Relaxed structures from a DFT study of interstitial F in amorphous In-Ga-Zn oxide (In:Ga:Zn = 4:1:1)

They can include metastable forms and reference structures, such as a clean host or a free molecule. Learned potentials proposed many of the starting structures, and made any amorphous part.

A periodic cell (FGa12In48O102Zn12, charge -1), relaxed in r2SCAN:
175
Lattice="13.1555 0 0 0 13.1555 0 0 0 13.1555" pbc="T T T"
In 3.601 7.306 0.126
O 1.113 0.517 0.159
O 4.851 3.233 0.408
In 7.148 6.937 0.418
In 8.832 3.724 0.453
O 9.584 11.143 0.647
O 2.426 5.552 0.749
Ga 11.423 1.503 0.833
O 2.407 11.412 0.838
In 5.984 1.567 0.914
O 9.604 1.732 1.013
O 12.141 5.287 1.206
In 10.513 6.655 1.206
In 2.96 0.328 1.25
O 0.766 8.229 1.257
In 0.361 11.91 1.267
O 11.631 12.889 1.265
O 5.357 10.946 1.443
O 7.437 0.135 1.593
O 8.86 7.972 1.594
In 3.658 4.167 1.737
O 7.38 3.044 1.822
In 3.581 9.956 1.922
In 0.724 6.228 1.96
O 9.728 4.719 2.114
O 6.424 5.92 2.052
O 3.791 7.889 2.13
O 2.707 2.34 2.274
O 12.052 2.488 2.275
O 4.745 0.475 2.497
O 12.287 10.651 2.536
In 10.386 11.5 2.567
Ga 11.632 4.265 2.673
O 1.316 0.025 2.911
In 8.596 1.507 2.891
In 6.339 12.015 2.912
O 11.777 7.286 2.974
In 0.795 2.226 3.216
O 0.655 4.404 3.217
In 7.777 4.843 3.192
In 13.146 8.894 3.201
In 5.152 6.982 3.386
O 2.007 10.091 3.418
O 8.447 10.962 3.396
O 6.281 8.767 3.455
In 8.36 8.759 3.484
O 3.909 5.079 3.589
O 10.108 0.054 3.88
O 1.54 7.052 3.856
In 3.8 1.611 4.017
O 7.297 0.389 4.221
O 8.707 6.577 4.238
O 5.394 2.823 4.38
O 8.396 3.131 4.363
O 11.197 4.682 4.473
O 5.25 11.136 4.453
In 1.641 11.913 4.608
In 2.08 5.122 4.687
O 6.306 5.654 4.742
In 10.774 6.923 4.742
O 10.126 8.97 4.723
O 12.81 1.971 4.984
In 2.419 8.702 5.017
Zn 8.594 12.291 4.954
O 2.238 2.787 5.052
In 11.678 0.306 5.231
O 3.084 0.183 5.322
Ga 5.109 4.368 5.343
O 4.499 8.048 5.299
Ga 5.814 9.494 5.257
O 0.124 8.8 5.439
O 12.858 11.787 5.372
Zn 9.522 4.105 5.531
In 6.963 1.965 5.611
O 7.484 8.624 5.711
Ga 7.438 6.739 5.807
In 12.481 3.795 6.018
O 2.663 10.634 6.009
In 4.562 12.1 6.24
O 0.8 5.198 6.3
O 3.767 5.257 6.307
In 9.24 9.459 6.548
Ga 1.872 1.863 6.65
O 8.466 5.435 6.649
Zn 12.67 10.262 6.619
O 8.639 1.271 6.667
O 11.389 6.66 6.742
O 8.752 11.528 6.666
O 6.105 3.547 6.795
In 0.324 7.157 6.845
O 2.4 7.696 6.841
O 5.78 0.602 6.885
O 5.565 10.362 6.948
Ga 4.223 7.08 6.982
O 10.67 3.731 7.065
O 11.229 0.429 7.251
O 6.153 6.815 7.322
O 1.402 0.292 7.543
O 0.348 2.722 7.567
O 10.986 10.007 7.684
Zn 9.994 2.06 7.791
O 3.22 2.481 7.813
Ga 2.424 10.6 7.843
Zn 10.457 11.864 7.802
In 7.618 13.135 7.985
In 10.051 5.646 8.057
O 8.982 8.043 8.096
O 0.67 10.386 8.207
O 3.641 12.018 8.236
In 3.25 4.565 8.298
In 6.953 4.869 8.258
Zn 12.852 0.457 8.367
In 5.242 2.135 8.416
O 3.841 6.593 8.804
Zn 7.162 7.892 8.829
O 0.55 7.027 8.89
O 3.39 9.435 8.916
O 7.158 1.796 9.086
In 5.138 10.603 9.072
O 5.161 4.196 9.227
O 8.759 4.407 9.185
In 2.534 0.324 9.345
Ga 0.437 3.293 9.308
O 9.126 12.193 9.303
O 6.523 12.168 9.448
In 10.363 8.783 9.499
O 11.968 12.327 9.592
O 10.197 1.738 9.684
O 1.768 4.466 9.725
In 2.253 7.902 9.695
O 6.803 9.523 9.726
O 12.141 4.225 9.962
O 7.01 6.304 10
O 10.353 6.601 9.953
O 0.727 1.602 10.122
Ga 10.446 0.008 10.194
O 4.257 1.25 10.168
In 0.072 10.707 10.232
In 12.362 6.361 10.295
Ga 7.906 10.96 10.279
O 12.164 8.853 10.453
Zn 8.109 2.313 10.582
In 5.021 6.04 10.591
O 1.702 12.062 10.598
Zn 8.749 5.48 10.869
O 9.4 9.967 10.906
Zn 10.976 3.043 10.96
Zn 5.722 13.074 11.137
O 1.495 9.277 11.204
O 4.66 11.283 11.169
O 3.023 6.786 11.312
F 3.924 4.391 11.43
O 9.205 3.455 11.641
In 1.808 5.077 11.818
In 3.844 2.365 11.906
In 2.75 10.83 11.909
Ga 0.629 1.692 12.022
O 0.254 6.456 12.016
O 7.313 11.605 11.952
O 10.239 13.115 11.966
O 7.053 1.279 12.092
O 1.887 3.025 12.31
O 12.054 2.197 12.397
In 13.006 8.595 12.537
O 5.385 6.491 12.589
O 12.831 10.812 12.573
O 7.23 8.804 12.72
In 5.812 10.272 12.671
O 8.759 5.805 12.834
Zn 11.181 11.663 12.752
O 4.388 0.585 12.868
In 9.236 9.271 12.926
O 10.991 8.136 12.987
O 3.886 9.334 12.955
In 8.455 13.02 12.977

A periodic cell (FGa12In48O102Zn12, charge -1), relaxed in HSE06:
175
Lattice="13.1555 0 0 0 13.1555 0 0 0 13.1555" pbc="T T T"
In 3.652 7.285 0.116
O 1.137 0.519 0.158
O 4.801 3.224 0.443
In 8.828 3.734 0.445
In 7.168 6.939 0.409
O 9.595 11.141 0.64
O 2.433 5.569 0.735
Ga 11.426 1.513 0.849
O 2.407 11.407 0.835
In 5.975 1.582 0.911
O 9.617 1.764 1.045
O 12.143 5.323 1.242
In 10.534 6.695 1.23
In 2.963 0.316 1.257
O 0.72 8.219 1.257
In 0.365 11.919 1.268
O 11.638 12.898 1.262
O 5.339 10.924 1.469
O 7.429 0.142 1.587
O 8.878 7.98 1.597
O 7.379 3.052 1.802
In 3.569 4.137 1.751
In 3.559 9.93 1.9
In 0.744 6.232 1.963
O 9.721 4.731 2.092
O 6.461 5.951 2.052
O 3.819 7.877 2.106
O 2.699 2.301 2.299
O 12.085 2.521 2.257
O 4.751 0.48 2.486
Ga 11.579 4.265 2.649
O 12.296 10.665 2.551
In 10.396 11.503 2.554
O 1.307 0.014 2.909
In 8.581 1.515 2.883
In 6.321 12.036 2.904
O 11.755 7.32 2.995
In 0.798 2.238 3.242
O 0.779 4.408 3.174
In 7.776 4.846 3.181
In 13.145 8.897 3.196
In 5.159 6.969 3.377
O 2.024 10.076 3.414
O 8.475 10.952 3.368
O 6.298 8.734 3.481
In 8.361 8.76 3.477
O 3.915 5.072 3.573
O 1.548 7.072 3.84
O 10.124 0.041 3.879
In 3.798 1.585 4.029
O 7.314 0.404 4.21
O 8.707 6.561 4.235
O 5.371 2.795 4.427
O 8.387 3.136 4.351
O 11.205 4.688 4.447
O 5.37 11.149 4.504
In 1.659 11.896 4.59
In 2.102 5.15 4.674
O 6.303 5.638 4.732
In 10.76 6.928 4.744
O 10.092 8.953 4.739
Zn 8.588 12.267 4.924
O 12.753 2.006 4.964
In 2.416 8.697 5.019
O 2.224 2.731 5.062
In 11.694 0.305 5.21
O 3.151 0.089 5.255
O 4.492 8.039 5.287
Ga 5.823 9.474 5.273
Ga 5.121 4.355 5.362
O 0.125 8.798 5.441
O 12.894 11.817 5.382
Zn 9.517 4.121 5.513
In 6.966 1.952 5.619
O 7.48 8.612 5.736
Ga 7.429 6.733 5.79
In 12.467 3.815 6.01
O 2.65 10.611 6.007
O 0.778 5.218 6.234
O 3.769 5.244 6.307
In 4.586 12.08 6.256
O 8.469 5.45 6.642
In 9.229 9.457 6.552
Zn 12.672 10.271 6.613
O 8.713 11.515 6.648
O 8.617 1.272 6.705
Ga 1.857 1.944 6.708
O 11.394 6.644 6.723
O 6.132 3.543 6.803
In 0.326 7.153 6.833
O 2.398 7.672 6.821
O 5.778 0.601 6.902
O 10.665 3.738 7.047
Ga 4.223 7.071 6.966
O 5.508 10.316 6.973
O 11.233 0.403 7.226
O 6.147 6.8 7.308
O 1.432 0.354 7.567
O 0.359 2.791 7.57
O 10.974 10.024 7.668
Zn 10.01 2.059 7.785
O 3.246 2.54 7.809
Ga 2.42 10.597 7.836
Zn 10.39 11.869 7.767
In 10.044 5.661 8.037
In 7.594 13.149 8.013
O 8.991 8.066 8.108
In 6.96 4.883 8.249
O 0.662 10.471 8.204
O 3.632 12.012 8.241
Zn 12.858 0.337 8.325
In 3.27 4.59 8.321
In 5.239 2.149 8.423
O 3.846 6.608 8.801
Zn 7.163 7.9 8.815
O 0.54 7.067 8.881
O 3.352 9.442 8.939
O 7.122 1.779 9.126
In 5.111 10.591 9.086
O 5.178 4.215 9.218
O 8.764 4.436 9.168
Ga 0.462 3.279 9.331
O 9.107 12.184 9.301
In 2.536 0.303 9.374
In 10.379 8.792 9.495
O 6.507 12.149 9.451
O 11.97 12.335 9.627
O 10.187 1.722 9.679
O 1.767 4.495 9.722
In 2.251 7.894 9.715
O 6.768 9.514 9.73
O 10.399 6.607 9.914
O 12.165 4.195 9.991
O 7.008 6.312 9.982
O 4.231 1.269 10.173
O 0.785 1.614 10.155
In 0.08 10.713 10.238
Ga 10.43 13.152 10.188
In 12.384 6.315 10.267
Ga 7.879 10.938 10.28
O 12.156 8.904 10.459
Zn 8.092 2.288 10.615
In 5.036 6.039 10.579
O 1.708 12.045 10.612
Zn 8.75 5.485 10.855
O 9.364 9.934 10.893
Zn 10.97 3.016 10.963
Zn 5.703 13.067 11.139
O 1.488 9.269 11.216
O 4.649 11.269 11.189
O 3.048 6.78 11.309
F 3.946 4.377 11.414
O 9.199 3.449 11.642
In 1.822 5.093 11.815
In 3.826 2.365 11.925
In 2.743 10.811 11.916
Ga 0.64 1.708 12.043
O 0.263 6.463 11.979
O 7.297 11.588 11.955
O 10.198 13.108 11.957
O 7.046 1.26 12.112
O 1.888 3.053 12.33
O 12.057 2.176 12.404
In 12.991 8.597 12.526
O 5.419 6.495 12.563
O 12.832 10.817 12.593
In 5.801 10.272 12.695
O 8.748 5.8 12.818
O 7.228 8.823 12.769
Zn 11.189 11.691 12.752
O 4.38 0.597 12.874
In 9.234 9.278 12.922
O 10.981 8.143 12.982
O 3.884 9.319 12.954
In 8.433 12.989 12.979
